Relaxed structures from a DFT study of gaseous GaMe(NMe3); name: methyl(trimethylamine)gallium

They can include metastable forms and fragments. An ion may have rearranged or come apart. Learned potentials proposed many of the starting structures.

The neutral form of GaMe(NMe3) (4 C, 1 Ga, 12 H and 1 N atoms, singlet), relaxed in ωB97X-D3(BJ):
18
pbc="F F F"
Ga -0.387 -2.178 -0.02
C -2.212 -1.374 0.471
H -2.173 -0.627 1.285
H -2.899 -2.176 0.796
H -2.682 -0.883 -0.402
C 0.833 0.487 1.227
N 0.575 0.129 -0.164
C -0.325 1.082 -0.806
C 1.824 -0.005 -0.911
H -0.118 0.562 1.773
H 1.369 1.454 1.314
H 1.447 -0.296 1.7
H -1.259 1.153 -0.233
H -0.568 0.734 -1.821
H 0.128 2.091 -0.88
H 2.383 0.952 -0.95
H 2.455 -0.772 -0.439
H 1.607 -0.332 -1.939

The cation of GaMe(NMe3) (4 C, 1 Ga, 12 H and 1 N atoms, charge +1, doublet), relaxed in ωB97X-D3(BJ):
18
pbc="F F F"
Ga -1.527 -0.901 -0.083
C -1.118 -2.075 1.458
H -0.081 -2.436 1.376
H -1.813 -2.926 1.473
H -1.238 -1.485 2.38
C 0.465 1.009 0.877
N 0.042 0.437 -0.425
C -0.389 1.517 -1.348
C 1.149 -0.345 -1.031
H -0.376 1.549 1.336
H 1.299 1.713 0.728
H 0.793 0.204 1.549
H -1.221 2.076 -0.899
H -0.721 1.079 -2.299
H 0.449 2.206 -1.537
H 2.012 0.31 -1.227
H 1.459 -1.146 -0.344
H 0.815 -0.785 -1.982
